Relaxed surfaces of CsCu3S3 (Pm-3n)

Miller indices refer to the conventional cell with roughly a = 6.6 Å. A slab's termination, or an adsorbate's site, needn't be the most stable one. Unless it was free, the lattice is the bulk crystal's, which may come from another functional.

A (111) slab (12 Cs, 36 Cu and 36 S atoms), relaxed in r2SCAN:
84
Lattice="9.2204 0 0 0 15.9702 0 0 0 27.6726" pbc="T T F"
Cs 9.207 0.003 8.134
S 3.517 0.481 9.056
S 6.978 2.791 9.099
S 3.279 4.616 9.121
S 2.4 10.859 9.084
S 7.895 12.661 9.074
S 8.235 8.561 9.152
Cu 5.562 1.159 9.465
Cu 2.847 2.516 9.488
Cu 5.405 4.278 9.48
Cu 1.074 9.186 9.518
Cu 7.409 10.556 9.486
Cu 0.781 12.256 9.488
Cs 9.216 5.342 9.786
Cs 4.618 13.302 9.861
Cu 3.45 5.99 10.926
Cu 6.934 7.972 10.926
Cu 3.458 9.991 10.91
Cu 2.349 0.004 10.98
S 6.915 0.021 10.967
S 1.163 1.984 10.986
Cu 8.044 2.044 10.986
S 5.752 5.986 10.984
S 2.327 7.997 11.015
S 5.77 9.962 10.976
Cu 8.041 13.933 10.986
S 1.128 13.979 10.986
Cs 4.617 2.674 12.25
Cs 9.213 10.638 12.246
Cu 1.157 3.328 12.837
Cu 6.901 5.343 12.849
Cu 1.164 7.324 12.849
Cu 5.753 11.28 12.843
Cu 2.296 13.306 12.836
Cu 5.78 15.312 12.842
S 8.059 3.326 12.884
S 2.333 5.321 12.867
S 8.067 7.342 12.859
S 3.435 11.288 12.856
S 6.922 13.296 12.879
S 3.455 15.317 12.881
Cs 0 0 13.836
Cs 4.61 7.985 13.836
Cu 3.441 0.658 14.83
S 5.766 0.654 14.792
S 2.299 2.675 14.793
Cu 6.924 2.665 14.837
Cu 3.468 4.69 14.83
S 5.785 4.683 14.816
S 1.153 8.628 14.813
Cu 8.056 8.646 14.824
Cu 2.319 10.628 14.823
S 6.887 10.649 14.806
S 1.161 12.644 14.789
Cu 8.064 12.642 14.836
Cs 0.007 5.332 15.427
Cs 4.603 13.296 15.423
Cu 1.179 2.037 16.686
S 8.092 1.991 16.686
S 3.451 6.008 16.697
Cu 2.286 7.998 16.746
S 6.893 7.973 16.658
S 3.468 9.984 16.689
Cu 5.77 9.981 16.746
Cu 1.176 13.926 16.687
S 8.058 13.986 16.686
S 2.305 15.95 16.705
Cu 6.871 15.966 16.693
Cu 5.762 5.98 16.762
Cs 4.602 2.668 17.811
Cs 0.004 10.628 17.886
Cu 8.439 3.714 18.185
Cu 1.812 5.415 18.187
Cu 8.146 6.784 18.155
Cu 3.815 11.692 18.193
Cu 6.373 13.455 18.185
Cu 3.658 14.811 18.208
S 0.986 7.41 18.52
S 1.326 3.309 18.598
S 6.821 5.112 18.589
S 5.941 11.355 18.551
S 2.242 13.179 18.573
S 5.704 15.489 18.616
Cs 0.013 15.968 19.539

A (111) slab (6 Cs, 18 Cu and 18 S atoms), relaxed in r2SCAN with the first 14 atoms held:
42
Lattice="9.2204 0 0 4.6102 7.9851 0 0 0 26.7316" pbc="T T F"
S 2.305 0 11.954
Cu 6.915 0 11.954
Cu 1.153 1.996 11.954
S 8.068 1.996 11.954
S 3.458 5.989 11.954
Cu 5.763 5.989 11.954
Cs 9.22 5.323 12.895
Cu 3.458 0.665 13.836
S 5.763 0.665 13.836
S 2.305 2.662 13.836
Cu 6.915 2.662 13.836
Cu 3.458 4.658 13.836
S 5.763 4.658 13.836
Cs 0 0 14.777
S 3.246 0.833 8.213
S 6.876 2.395 8.213
S 3.708 4.757 8.213
Cu 5.387 0.86 8.644
Cu 2.662 2.89 8.644
Cu 5.782 4.235 8.644
Cs 0 0 8.801
Cu 7.998 3.321 9.965
Cu 11.565 5.266 9.965
Cu 8.097 7.383 9.965
S 10.284 3.366 10.123
S 6.994 5.381 10.123
S 10.384 7.223 10.123
Cs 4.61 2.662 11.266
S 8.074 3.313 15.749
S 11.534 5.336 15.749
S 8.053 7.321 15.749
Cu 10.408 3.295 15.761
Cu 6.87 5.31 15.761
Cu 10.384 7.366 15.761
Cs 4.61 2.662 16.846
Cu 8.374 1.642 17.339
Cu 12.832 6.431 17.339
Cu 6.455 7.897 17.339
S 6.824 0.113 17.691
S 1.296 2.019 17.691
S 5.711 5.854 17.691
Cs 9.22 5.323 18.568

A (211) slab (8 Cs, 24 Cu and 24 S atoms), relaxed in r2SCAN:
56
Lattice="9.2204 0 0 0 11.2926 0 0 0 25.696" pbc="T T F"
S 7.855 2.822 8.15
S 1.366 8.468 8.15
Cs 4.531 1.867 8.567
Cu 0.758 3.047 8.619
Cs 4.69 7.514 8.567
Cu 8.462 8.693 8.619
S 2.249 4.646 8.771
S 6.972 10.293 8.771
Cu 7.26 4.626 9.218
Cu 1.96 10.272 9.218
Cu 8.022 0.917 9.43
Cu 1.198 6.563 9.43
S 1.121 1.008 9.581
S 8.099 6.654 9.581
Cu 3.35 4.724 10.737
Cu 5.87 10.371 10.737
S 5.717 4.758 10.839
S 3.503 10.404 10.839
Cu 2.302 0.976 11.533
S 6.948 0.987 11.526
S 2.273 6.634 11.526
Cu 6.918 6.622 11.533
Cs 0.009 3.767 11.707
Cs 9.212 9.414 11.707
Cu 5.753 2.829 12.125
S 3.445 2.872 12.125
Cu 3.467 8.475 12.125
S 5.775 8.518 12.125
S 1.165 0.892 13.571
Cu 8.078 0.936 13.571
S 8.055 6.538 13.571
Cu 1.143 6.582 13.571
Cs 4.619 5.643 13.989
Cs 4.602 11.289 13.989
Cu 2.308 2.788 14.163
S 6.883 2.777 14.17
S 2.338 8.423 14.17
Cu 6.912 8.434 14.163
S 1.107 4.653 14.857
S 8.113 10.299 14.857
Cu 7.96 4.686 14.959
Cu 1.26 10.333 14.959
S 3.489 2.756 16.115
S 5.731 8.403 16.115
Cu 5.809 2.847 16.266
Cu 3.412 8.494 16.266
Cu 2.65 4.785 16.478
Cu 6.57 10.431 16.478
S 6.859 4.764 16.925
S 2.361 10.411 16.925
Cu 3.852 0.717 17.077
Cs 0.08 1.897 17.129
Cu 5.368 6.364 17.077
Cs 9.141 7.543 17.129
S 5.976 0.942 17.546
S 3.244 6.589 17.546

A (110) slab (6 Cs, 18 Cu and 18 S atoms), relaxed in r2SCAN:
42
Lattice="6.5198 0 0 0 9.2204 0 0 0 30.2106" pbc="T T F"
Cs 3.26 0.071 8.159
S 0 1.078 9.315
S 3.26 3.428 9.323
Cu 3.26 5.55 9.73
Cu 0 8.181 9.799
Cu 1.596 2.326 10.392
Cu 4.924 2.326 10.392
S 1.659 6.893 10.499
S 4.861 6.893 10.499
S 3.26 1.146 11.612
S 0 3.479 11.613
Cu 0 5.746 11.615
Cu 3.26 8.08 11.667
Cs 0 0.062 12.879
Cs 3.26 4.57 12.87
Cu 3.26 1.168 13.931
Cu 0 3.484 13.922
S 0 5.784 13.929
S 3.26 8.091 13.946
S 1.63 2.327 15.105
S 4.89 2.327 15.105
Cu 1.63 6.925 15.105
Cu 4.89 6.925 15.105
Cu 0 1.168 16.279
Cu 3.26 3.484 16.289
S 3.26 5.784 16.282
S 0 8.091 16.264
Cs 3.26 0.062 17.332
Cs 0 4.57 17.341
Cu 0 8.08 18.544
S 0 1.146 18.599
S 3.26 3.479 18.597
Cu 3.26 5.746 18.596
S 1.601 6.893 19.712
S 4.919 6.893 19.712
Cu 1.664 2.326 19.818
Cu 4.856 2.326 19.818
Cu 3.26 8.181 20.412
Cu 0 5.55 20.48
S 3.26 1.078 20.895
S 0 3.428 20.888
Cs 0 0.071 22.051

A (221) slab (10 Cs, 30 Cu and 30 S atoms), relaxed in r2SCAN with the first 23 atoms held:
70
Lattice="9.2204 0 0 4.6102 13.8306 0 0 0 27.2464" pbc="T T F"
Cu 2.305 3.842 11.993
S 6.915 3.842 11.993
S 3.458 1.921 12.537
Cu 5.763 1.921 12.537
Cu 8.068 8.836 12.537
S 10.373 8.836 12.537
Cs 9.22 12.294 12.537
Cu 2.305 6.915 13.08
S 6.915 6.915 13.08
Cs 9.22 1.537 13.623
Cu 8.068 4.994 13.623
S 10.373 4.994 13.623
Cu 5.763 11.91 13.623
S 12.678 11.91 13.623
S 6.915 9.989 14.166
Cu 11.526 9.989 14.166
Cu 3.458 1.153 14.71
S 5.763 1.153 14.71
Cs 4.61 4.61 14.71
S 3.458 8.068 14.71
Cu 5.763 8.068 14.71
S 6.915 13.062 15.253
Cu 11.526 13.062 15.253
Cs 4.685 13.796 8.14
S 5.714 10.519 8.159
Cu 3.675 9.911 8.641
S 11.482 8.257 8.761
Cu 6.452 8.658 9.031
Cs 4.577 3.123 9.199
S 5.998 6.511 9.223
S 8.121 13.484 9.223
Cu 3.883 7.006 9.507
Cu 10.245 13.189 9.608
S 11.605 11.448 9.807
Cu 6.975 11.562 9.751
Cs 9.272 6.088 10.182
S 1.158 2.691 10.289
Cu 10.378 9.537 10.309
S 8.069 9.613 10.374
Cu 2.339 0.772 10.85
Cu 8.251 2.539 10.768
S 6.901 0.745 10.857
S 3.483 5.778 11.45
Cu 5.794 5.814 11.401
S 5.767 12.679 11.44
Cu 12.7 12.662 11.432
Cs 4.623 9.304 11.7
Cs 9.206 7.598 15.538
S 8.085 4.208 15.8
Cu 8.043 11.101 15.847
S 10.345 11.133 15.779
Cu 10.347 4.224 15.853
S 2.321 2.315 16.343
Cu 6.896 2.304 16.44
Cu 0.968 0.559 16.488
S 8.052 0.383 16.889
S 5.767 7.251 16.875
Cu 3.465 7.385 16.941
Cs 4.565 10.846 17.099
S 2.222 5.507 17.393
Cu 6.904 5.252 17.528
Cu 3.489 3.726 17.626
Cu 9.948 9.908 17.719
S 5.624 3.441 17.93
S 7.834 10.388 18.019
Cu 7.362 8.243 18.176
Cs 9.254 13.807 18.155
S 11.577 8.678 18.484
Cu 10.19 6.994 18.581
S 8.151 6.383 18.996
